Relaxed surfaces of VB3 (R-3m)

Miller indices refer to the conventional cell with roughly a = 5.1 Å, c = 8.9 Å. A slab's termination, or an adsorbate's site, needn't be the most stable one. Unless it was free, the lattice is the bulk crystal's, which may come from another functional.

A (01-12) slab (48 B and 16 V atoms), relaxed in r2SCAN:
64
Lattice="4.1593 0 0 0 10.3571 0 0 0 27.0309" pbc="T T F"
B 0.707 6.958 7.577
B 0.707 8.577 7.577
B 2.187 6.026 8.293
B 2.187 9.51 8.293
V 0.256 0.04 8.428
V 0.256 5.139 8.428
B 2.251 0.79 8.548
B 2.251 4.389 8.548
B 3.428 6.886 9.168
B 3.428 8.65 9.168
B 3.375 1.756 9.263
B 3.375 3.422 9.263
V 1.255 2.589 9.383
V 1.359 7.768 9.444
B 0.241 0.873 10.421
B 0.241 4.305 10.421
B 0.264 6.014 10.39
B 0.264 9.522 10.39
V 3.369 2.589 11.448
V 3.403 7.768 11.399
B 1.293 1.743 11.468
B 1.293 3.436 11.468
B 1.308 6.903 11.462
B 1.308 8.632 11.462
B 2.369 0.867 12.473
B 2.369 4.311 12.473
V 0.278 5.183 12.48
B 2.363 6.052 12.477
B 2.363 9.484 12.477
V 0.278 10.353 12.48
B 3.432 1.733 13.522
B 3.432 3.446 13.522
B 3.433 6.911 13.509
B 3.433 8.624 13.509
V 2.428 0.004 14.551
B 0.343 0.873 14.554
B 0.343 4.305 14.554
V 2.428 5.174 14.551
B 0.337 6.046 14.558
B 0.337 9.49 14.558
B 1.398 1.725 15.569
V 3.462 2.589 15.632
B 1.398 3.454 15.569
B 1.413 6.921 15.563
V 3.496 7.768 15.583
B 1.413 8.615 15.563
B 2.441 0.835 16.641
B 2.441 4.344 16.641
B 2.465 6.052 16.61
B 2.465 9.484 16.61
V 1.347 2.589 17.587
V 1.451 7.768 17.648
B 3.49 6.935 17.768
B 3.49 8.601 17.768
B 3.437 1.707 17.863
B 3.437 3.471 17.863
B 0.455 5.969 18.483
B 0.455 9.567 18.483
V 2.45 5.218 18.603
V 2.45 10.317 18.603
B 0.519 0.847 18.738
B 0.519 4.332 18.738
B 1.998 1.78 19.454
B 1.998 3.399 19.454

A (01-12) slab (24 B and 8 V atoms), relaxed in r2SCAN with the first 11 atoms held:
32
Lattice="4.1593 0 0 0 5.1786 0 0 0 25.9937" pbc="T T F"
V 0.276 0 11.441
B 2.354 0.866 11.435
B 2.354 4.312 11.435
B 3.432 1.733 12.478
B 3.432 3.446 12.478
V 2.429 0 13.515
B 0.352 0.866 13.522
B 0.352 4.312 13.522
B 1.418 1.723 14.553
V 3.5 2.589 14.559
B 1.418 3.456 14.553
V 0.243 0 7.435
B 2.239 0.812 7.456
B 2.239 4.367 7.456
B 3.4 1.744 8.197
B 3.4 3.434 8.197
V 1.262 2.589 8.333
B 0.239 0.859 9.38
B 0.239 4.32 9.38
B 1.288 1.74 10.422
V 3.355 2.589 10.392
B 1.288 3.438 10.422
B 2.488 0.852 15.597
B 2.488 4.327 15.597
V 1.418 2.589 16.563
B 3.524 1.726 16.763
B 3.524 3.452 16.763
V 2.49 0 17.614
B 0.56 0.841 17.616
B 0.56 4.337 17.616
B 2.071 1.796 18.448
B 2.071 3.383 18.448

A (11-23) slab (36 B and 12 V atoms), relaxed in r2SCAN:
48
Lattice="4.1593 0 0 -0.9355 8.3702 0 0 0 24.8577" pbc="T T F"
B 2.275 7.139 7.349
B -0.794 8.365 7.347
B 0.16 1.604 7.399
B 0.765 4.408 7.588
V 2.211 0.693 7.705
V 0.267 6.406 7.668
B 2.238 5.557 7.842
B 1.177 2.778 7.89
B 3.47 4.975 8.95
B 2.305 2.363 9.117
B 0.528 7.828 9.216
V 0.18 1.535 9.597
V 1.324 4.273 9.579
B 0.238 6.305 9.813
B 2.273 0.776 9.858
B 3.34 3.493 9.89
B 3.314 0.354 11.148
B 0.244 3.109 11.163
B 1.293 5.914 11.179
V 3.392 5.097 11.436
V 0.275 7.908 11.451
B 0.225 1.529 11.804
B 1.293 4.316 11.794
B 2.364 7.104 11.753
B 1.277 1.106 13.105
B 2.349 3.894 13.064
B -0.743 6.68 13.054
V 3.366 0.302 13.407
V 0.249 3.113 13.422
B 2.348 2.296 13.679
B 3.398 5.101 13.694
B 0.328 7.855 13.71
B 3.403 1.905 15.045
B 0.302 4.717 14.968
B 1.368 7.434 15
V 2.318 3.936 15.279
V -0.698 6.674 15.261
B 3.113 0.381 15.642
B 1.336 5.846 15.74
B 0.171 3.234 15.908
B 1.403 2.653 17.015
B 2.464 5.431 16.967
V 3.374 1.803 17.189
V 1.43 7.517 17.152
B 2.876 3.802 17.27
B 1.366 1.071 17.508
B -0.678 6.606 17.459
B -0.66 8.214 17.51

A (0001) slab (24 B and 8 V atoms), relaxed in r2SCAN with the first 16 atoms held:
32
Lattice="5.1786 0 0 -2.5893 4.4848 0 0 0 24.683" pbc="T T F"
V 2.589 1.495 10.177
V 0 2.99 10.171
B -0.856 1.495 11.62
B 0.856 1.495 11.62
B -1.723 2.996 11.62
B 1.723 2.996 11.62
B -0.866 4.479 11.62
B 0.866 4.479 11.62
V 0 0 13.069
V 2.589 1.495 13.063
B 1.733 0 14.512
B 3.446 0 14.512
B -0.866 1.501 14.512
B 0.866 1.501 14.512
B -1.723 2.984 14.512
B 1.723 2.984 14.512
V 0 0 7.399
V 0 2.99 7.407
B 1.729 0.02 8.659
B 3.45 0.02 8.659
B 0.882 1.487 8.659
B 4.297 1.487 8.659
B 1.743 2.978 8.659
B 3.436 2.978 8.659
V 0 0 15.997
V 0 2.99 16.074
B 1.768 0.071 17.212
B 3.411 0.071 17.212
B 0.945 1.495 17.212
B 4.233 1.495 17.212
B 1.767 2.918 17.212
B 3.412 2.918 17.212

A (01-15) slab (84 B and 28 V atoms), relaxed in r2SCAN:
112
Lattice="8.4223 0 0 -3.1841 9.8555 0 0 0 25.8862" pbc="T T F"
V 4.664 1.554 7.668
B 0.771 3.838 7.748
V 3.015 6.35 7.7
B 1.274 2.273 7.765
B -0.01 0.931 7.911
B -1.05 4.174 7.91
B 6.735 1.254 8.203
B 6.199 2.934 8.216
B -1.776 5.608 8.232
B -2.94 9.193 8.221
B 5.088 6.202 8.273
B 4.568 7.798 8.257
V 1.91 0.571 8.744
V 0.299 5.586 8.746
B 2.959 8.219 8.745
B 4.571 3.294 8.79
B 4.037 4.921 8.794
B 2.433 9.853 8.753
V -1.821 7.577 9.195
B 4.029 0.358 9.312
B 3.509 2.06 9.343
V -0.259 2.643 9.252
B 1.87 7.003 9.336
B 2.447 5.298 9.386
B 1.923 2.405 9.897
B 1.369 4.107 9.936
B 0.324 7.376 9.944
B -0.19 8.987 9.922
V 5.649 1.815 10.2
V 4.021 6.751 10.259
B 0.88 1.159 10.557
B -0.208 4.498 10.558
B -0.736 6.128 10.558
B -1.782 9.386 10.558
V 3.499 3.852 10.735
V 1.944 8.785 10.767
B 7.697 1.58 11.108
B 7.163 3.229 11.1
B 6.096 6.522 11.112
B 5.58 8.126 11.117
B 6.643 0.336 11.581
B 5.582 3.604 11.58
B 5.043 5.256 11.566
B 3.985 8.549 11.57
V 0.845 2.996 11.86
V -0.753 7.918 11.88
B 5.052 0.729 12.096
B 4.529 2.36 12.101
B 3.458 5.659 12.114
B 2.926 7.29 12.111
V 0.317 0.107 12.422
V -1.269 5.029 12.439
B 0.814 9.344 12.649
B 2.94 2.755 12.653
B 2.404 4.403 12.665
B 1.344 7.69 12.66
B 1.889 1.518 13.226
B 0.829 4.805 13.221
B 0.293 6.453 13.233
B -0.764 9.72 13.237
V 4.503 4.179 13.448
V 2.917 9.101 13.465
B 0.308 1.918 13.775
B -0.224 3.549 13.772
B -1.295 6.848 13.785
B -1.818 8.479 13.79
V 3.987 1.29 14.006
V 2.389 6.212 14.027
B 7.671 0.659 14.316
B 6.613 3.952 14.321
B 6.074 5.604 14.306
B 5.014 8.872 14.305
B 6.077 1.082 14.769
B 5.561 2.686 14.774
B 4.493 5.979 14.786
B 3.959 7.628 14.778
V 1.29 0.423 15.119
V -0.265 5.356 15.151
B 3.97 3.08 15.328
B 3.442 4.71 15.328
B 2.354 8.049 15.329
B 1.832 9.678 15.329
V -0.787 2.457 15.627
V 6.007 7.393 15.686
B 2.91 1.832 15.942
B 3.424 0.221 15.964
B 1.865 5.101 15.951
B 1.31 6.803 15.989
B 0.787 3.91 16.501
B -0.275 7.148 16.543
B 1.364 2.205 16.551
V 3.493 6.565 16.634
B -0.795 8.85 16.574
V 5.055 1.631 16.691
B 0.275 0.989 17.141
V 2.935 3.622 17.14
B -0.803 4.287 17.092
B -1.337 5.914 17.096
V 1.323 8.637 17.142
B -2.383 9.21 17.133
B 7.088 1.41 17.629
B 6.568 3.006 17.614
B 6.173 0.015 17.666
B 5.01 3.6 17.655
B 5.457 6.274 17.671
B 4.921 7.954 17.683
B 4.284 5.034 17.976
B 3.244 8.277 17.976
B 2.463 5.37 18.138
B 1.96 6.935 18.121
V 0.219 2.858 18.186
V -1.431 7.654 18.218

A (10-11) slab (18 B and 6 V atoms), relaxed in r2SCAN:
24
Lattice="4.1593 0 0 -0.9355 4.0527 0 0 0 25.194" pbc="T T F"
B 1.191 0.056 7.374
B 3.437 2.88 7.374
V 1.334 2.247 8.016
B 2.312 0.385 8.554
B 3.368 1.713 8.554
V -0.736 3.894 9.33
B 0.305 1.977 9.927
B 1.366 3.311 9.927
B 0.228 0.923 11.265
B 2.375 3.623 11.265
V 0.279 3.087 11.937
B 1.288 1.19 12.597
B 2.354 2.53 12.597
V 3.363 0.634 13.257
B 1.266 0.098 13.929
B 3.413 2.798 13.929
B 2.275 0.41 15.267
B 3.336 1.744 15.267
V -0.718 3.88 15.864
B 0.273 2.007 16.64
B 1.329 3.336 16.64
V 2.307 1.474 17.178
B 0.204 0.841 17.82
B 2.45 3.665 17.82

A (10-14) slab (72 B and 24 V atoms), relaxed in r2SCAN:
96
Lattice="6.6421 0 0 0 10.3571 0 0 0 26.274" pbc="T T F"
B 1.879 1.763 7.508
B 1.879 3.415 7.508
V 3.752 2.589 8.033
B 0.61 0.879 8.069
B 0.61 4.3 8.069
V 3.87 7.768 8.073
B 0.801 6.181 8.43
B 0.801 9.354 8.43
B 5.821 1.724 8.484
B 5.821 3.454 8.484
V 2.516 0.094 8.624
V 2.516 5.085 8.624
B 5.891 6.932 8.603
B 5.891 8.603 8.603
B 4.481 0.864 9.105
B 4.481 4.314 9.105
B 4.485 6.03 9.059
B 4.485 9.505 9.059
B 3.106 6.91 9.815
B 3.106 8.626 9.815
V 6.391 0.005 9.925
B 3.162 1.733 9.904
B 3.162 3.446 9.904
V 6.391 5.174 9.925
B 1.715 6.081 10.377
B 1.715 9.454 10.377
B 1.816 0.867 10.522
V 5.169 2.589 10.531
B 1.816 4.312 10.522
V 5.101 7.768 10.579
B 0.457 1.735 11.228
B 0.457 3.444 11.228
B 0.443 6.918 11.267
B 0.443 8.617 11.267
B 5.745 0.864 11.841
V 2.428 2.589 11.83
B 5.745 4.314 11.841
V 2.446 7.768 11.791
B 5.729 6.041 11.856
B 5.729 9.494 11.856
B 4.406 1.722 12.466
B 4.406 3.456 12.466
V 1.076 5.182 12.456
B 4.389 6.895 12.476
B 4.389 8.641 12.476
V 1.076 10.353 12.456
B 3.06 0.853 13.137
B 3.06 4.326 13.137
B 3.06 6.033 13.137
B 3.06 9.503 13.137
B 1.714 1.722 13.808
B 1.714 3.456 13.808
V 5.043 5.182 13.818
B 1.73 6.895 13.798
B 1.73 8.641 13.798
V 5.043 10.353 13.818
B 0.375 0.864 14.433
V 3.691 2.589 14.444
B 0.375 4.314 14.433
B 0.391 6.041 14.418
B 0.391 9.494 14.418
V 3.674 7.768 14.483
B 5.663 1.735 15.046
B 5.663 3.444 15.046
B 5.677 6.918 15.007
B 5.677 8.617 15.007
V 0.95 2.589 15.743
V 1.019 7.768 15.695
B 4.303 0.867 15.752
B 4.303 4.312 15.752
B 4.404 6.081 15.897
B 4.404 9.454 15.897
V 6.371 0.005 16.348
V 6.371 5.174 16.348
B 2.957 1.733 16.37
B 2.957 3.446 16.37
B 3.013 6.91 16.459
B 3.013 8.626 16.459
B 1.638 0.864 17.169
B 1.638 4.314 17.169
B 1.634 6.03 17.215
B 1.634 9.505 17.215
V 3.604 0.094 17.65
V 3.604 5.085 17.65
B 0.228 6.932 17.671
B 0.228 8.603 17.671
B 0.299 1.724 17.79
B 0.299 3.454 17.79
B 5.319 6.181 17.844
B 5.319 9.354 17.844
B 5.509 0.879 18.204
V 2.367 2.589 18.241
B 5.509 4.3 18.204
V 2.25 7.768 18.201
B 4.241 1.763 18.766
B 4.241 3.415 18.766

A (20-25) slab (48 B and 16 V atoms), relaxed in r2SCAN:
64
Lattice="5.1786 0 0 -2.5893 9.4505 0 0 0 25.0726" pbc="T T F"
V 0 3.523 7.585
B 0.944 1.737 7.684
B 4.234 1.737 7.684
B -0.817 5.619 7.794
B 0.817 5.619 7.794
V 0 7.585 8.107
B 1.739 0.319 8.19
B 3.439 0.319 8.19
B 1.644 4.471 8.682
B 3.535 4.471 8.682
V 2.589 6.415 8.806
B -1.728 8.502 8.965
B 1.728 8.502 8.965
B 1.027 3.021 9.305
B 4.151 3.021 9.305
V 0 1.047 9.482
B -0.864 7.36 10.025
B 0.864 7.36 10.025
V 0 9.424 10.313
B 1.734 2.043 10.561
B 3.445 2.043 10.561
V 2.589 4.093 10.62
B 1.734 6.182 10.898
B 3.444 6.182 10.898
B 0.868 0.859 11.46
B 4.31 0.859 11.46
V 0 2.934 11.581
B -0.853 5 11.8
B 0.853 5 11.8
V 0 7.093 12.101
B -0.866 9.129 12.344
B 0.866 9.129 12.344
B 1.723 3.844 12.728
B 3.455 3.844 12.728
V 2.589 5.88 12.972
B -1.737 7.972 13.272
B 1.737 7.972 13.272
V 0 0.588 13.492
B 0.868 2.662 13.613
B 4.31 2.662 13.613
B -0.855 6.791 14.174
B 0.855 6.791 14.174
B 1.734 1.479 14.512
B 3.445 1.479 14.512
V 0 8.879 14.453
V 2.589 3.548 14.76
B 1.725 5.612 15.047
B 3.453 5.612 15.047
V 0 2.475 15.591
B 1.027 0.501 15.767
B 4.151 0.501 15.767
B -0.861 4.47 16.107
B 0.861 4.47 16.107
V 0 6.558 16.267
B -0.946 8.501 16.391
B 0.946 8.501 16.391
B 1.739 3.203 16.883
B 3.439 3.203 16.883
V 2.589 5.387 16.966
B -1.772 7.353 17.278
B 1.772 7.353 17.278
B 0.944 1.785 17.388
B 4.234 1.785 17.388
V -2.589 9.449 17.488
